Relaxed surfaces of Ga4SnO8 (C2/m)

Miller indices refer to the conventional cell with roughly a = 12.0 Å, b = 3.1 Å, c = 9.7 Å, beta = 123.9°. A slab's termination, or an adsorbate's site, needn't be the most stable one. Unless it was free, the lattice is the bulk crystal's, which may come from another functional.

A (010) slab (28 Ga, 56 O and 7 Sn atoms), relaxed in r2SCAN+rVV10:
91
Lattice="9.5759 0 0 2.9175 10.0655 0 0 0 23.5481" pbc="T T F"
O 0.954 1.636 6.982
O 11.539 8.429 6.982
O 5.763 1.149 7.066
O 2.943 3.409 7.085
O 7.467 4.3 7.135
O 5.026 5.765 7.135
O 9.55 6.657 7.085
O 6.73 8.916 7.066
Sn 0 0 7.242
Ga 4.42 2.262 7.443
Ga 9.064 4.941 7.387
Ga 3.429 5.124 7.387
Ga 8.073 7.804 7.443
Ga 6.496 0.51 8.588
Ga 1.67 2.517 8.562
O 10.036 4.034 8.633
Sn 6.247 5.033 8.56
O 2.458 6.031 8.633
Ga 10.824 7.549 8.562
Ga 5.998 9.555 8.588
O 8.338 0.679 8.714
O 3.316 1.376 8.73
O 9.177 8.69 8.73
O 4.155 9.387 8.714
O 5.121 3.354 8.778
O 7.372 6.711 8.778
Sn 0 0 10.249
O 5.809 1.072 10.221
O 0.971 1.767 10.204
O 2.785 3.573 10.238
O 7.453 4.382 10.205
Ga 9.277 4.666 10.233
Ga 3.217 5.399 10.233
O 5.04 5.684 10.205
O 9.708 6.493 10.238
O 11.523 8.299 10.204
O 6.685 8.994 10.221
Ga 4.412 2.421 10.299
Ga 8.081 7.644 10.299
Ga 6.51 0.399 11.774
O 8.342 0.621 11.774
O 3.394 1.453 11.774
Ga 1.753 2.644 11.774
O 5.194 3.315 11.774
O 9.96 3.983 11.774
Sn 6.247 5.033 11.774
O 2.534 6.082 11.774
O 7.299 6.75 11.774
Ga 10.741 7.421 11.774
O 9.099 8.613 11.774
O 4.151 9.444 11.774
Ga 5.984 9.666 11.774
Ga 4.412 2.421 13.249
Ga 8.081 7.644 13.249
Sn 0 0 13.299
O 5.809 1.072 13.328
O 0.971 1.767 13.344
O 2.785 3.573 13.31
O 7.453 4.382 13.343
Ga 9.277 4.666 13.315
Ga 3.217 5.399 13.315
O 5.04 5.684 13.343
O 9.708 6.493 13.31
O 11.523 8.299 13.344
O 6.685 8.994 13.328
O 8.338 0.679 14.834
O 3.316 1.376 14.818
O 5.121 3.354 14.77
O 7.372 6.711 14.77
O 9.177 8.69 14.818
O 4.155 9.387 14.834
O 10.036 4.034 14.915
O 2.458 6.031 14.915
Ga 6.496 0.51 14.961
Ga 1.67 2.517 14.986
Sn 6.247 5.033 14.988
Ga 10.824 7.549 14.986
Ga 5.998 9.555 14.961
Ga 4.42 2.262 16.106
Ga 8.073 7.804 16.106
Ga 9.064 4.941 16.161
Ga 3.429 5.124 16.161
Sn 0 0 16.306
O 7.467 4.3 16.413
O 5.026 5.765 16.413
O 5.763 1.149 16.482
O 2.943 3.409 16.463
O 9.55 6.657 16.463
O 6.73 8.916 16.482
O 0.954 1.636 16.566
O 11.539 8.429 16.566

A (010) slab (44 Ga, 88 O and 11 Sn atoms), relaxed in r2SCAN+rVV10 with the first 65 atoms held:
143
Lattice="9.5759 0 0 2.9175 10.0655 0 0 0 29.7268" pbc="T T F"
Ga 6.54 0.364 11.774
O 8.363 0.653 11.774
O 3.436 1.462 11.774
Ga 1.781 2.624 11.774
O 5.198 3.308 11.774
O 9.975 3.982 11.774
Sn 6.247 5.033 11.774
O 2.519 6.084 11.774
O 7.295 6.758 11.774
Ga 10.712 7.442 11.774
O 9.057 8.604 11.774
O 4.13 9.412 11.774
Ga 5.953 9.701 11.774
Sn 0 0 13.319
O 5.848 1.051 13.319
O 1.049 1.725 13.319
Ga 4.466 2.409 13.319
O 2.811 3.571 13.319
O 7.459 4.379 13.319
Ga 9.282 4.668 13.319
Ga 3.211 5.397 13.319
O 5.034 5.686 13.319
O 9.683 6.494 13.319
Ga 8.028 7.657 13.319
O 11.445 8.34 13.319
O 6.646 9.015 13.319
Ga 6.54 0.364 14.863
O 8.363 0.653 14.863
O 3.436 1.462 14.863
Ga 1.781 2.624 14.863
O 5.198 3.308 14.863
O 9.975 3.982 14.863
Sn 6.247 5.033 14.863
O 2.519 6.084 14.863
O 7.295 6.758 14.863
Ga 10.712 7.442 14.863
O 9.057 8.604 14.863
O 4.13 9.412 14.863
Ga 5.953 9.701 14.863
Sn 0 0 16.408
O 5.848 1.051 16.408
O 1.049 1.725 16.408
Ga 4.466 2.409 16.408
O 2.811 3.571 16.408
O 7.459 4.379 16.408
Ga 9.282 4.668 16.408
Ga 3.211 5.397 16.408
O 5.034 5.686 16.408
O 9.683 6.494 16.408
Ga 8.028 7.657 16.408
O 11.445 8.34 16.408
O 6.646 9.015 16.408
Ga 6.54 0.364 17.953
O 8.363 0.653 17.953
O 3.436 1.462 17.953
Ga 1.781 2.624 17.953
O 5.198 3.308 17.953
O 9.975 3.982 17.953
Sn 6.247 5.033 17.953
O 2.519 6.084 17.953
O 7.295 6.758 17.953
Ga 10.712 7.442 17.953
O 9.057 8.604 17.953
O 4.13 9.412 17.953
Ga 5.953 9.701 17.953
O 0.962 1.633 6.986
O 11.531 8.433 6.986
O 5.769 1.15 7.064
O 2.948 3.412 7.095
O 7.468 4.304 7.135
O 5.025 5.761 7.135
O 9.546 6.654 7.095
O 6.725 8.915 7.064
Sn 0 0 7.244
Ga 4.427 2.263 7.445
Ga 9.068 4.935 7.392
Ga 3.426 5.13 7.392
Ga 8.066 7.802 7.445
Ga 6.499 0.511 8.589
Ga 1.679 2.513 8.565
O 10.039 4.029 8.64
Sn 6.247 5.033 8.563
O 2.455 6.036 8.64
Ga 10.815 7.552 8.565
Ga 5.995 9.555 8.589
O 8.342 0.685 8.715
O 3.325 1.373 8.73
O 9.168 8.692 8.73
O 4.151 9.381 8.715
O 5.137 3.345 8.784
O 7.356 6.72 8.784
Sn 0 0 10.25
O 5.829 1.062 10.229
O 0.995 1.752 10.207
O 2.795 3.568 10.245
O 7.457 4.386 10.209
Ga 9.282 4.668 10.24
Ga 3.211 5.398 10.24
O 5.036 5.68 10.209
O 9.698 6.497 10.245
O 11.499 8.314 10.207
O 6.664 9.004 10.229
Ga 4.431 2.411 10.305
Ga 8.062 7.654 10.305
Ga 4.431 2.411 19.422
Ga 8.062 7.654 19.422
Sn 0 0 19.477
O 5.829 1.062 19.497
O 0.995 1.752 19.52
O 2.795 3.568 19.482
O 7.457 4.386 19.518
Ga 9.282 4.668 19.487
Ga 3.211 5.398 19.487
O 5.036 5.68 19.518
O 9.698 6.497 19.482
O 11.499 8.314 19.52
O 6.664 9.004 19.497
O 5.137 3.345 20.942
O 7.356 6.72 20.942
O 8.342 0.685 21.012
O 3.325 1.373 20.997
O 9.168 8.692 20.997
O 4.151 9.381 21.012
Ga 6.499 0.511 21.138
O 10.039 4.029 21.087
O 2.455 6.036 21.087
Ga 5.995 9.555 21.138
Ga 1.679 2.513 21.162
Sn 6.247 5.033 21.164
Ga 10.815 7.552 21.162
Ga 4.427 2.263 22.282
Ga 9.068 4.935 22.334
Ga 3.426 5.13 22.334
Ga 8.066 7.802 22.282
Sn 0 0 22.482
O 2.948 3.412 22.632
O 7.468 4.304 22.592
O 5.025 5.761 22.592
O 9.546 6.654 22.632
O 5.769 1.15 22.663
O 0.962 1.633 22.74
O 11.531 8.433 22.74
O 6.725 8.915 22.663
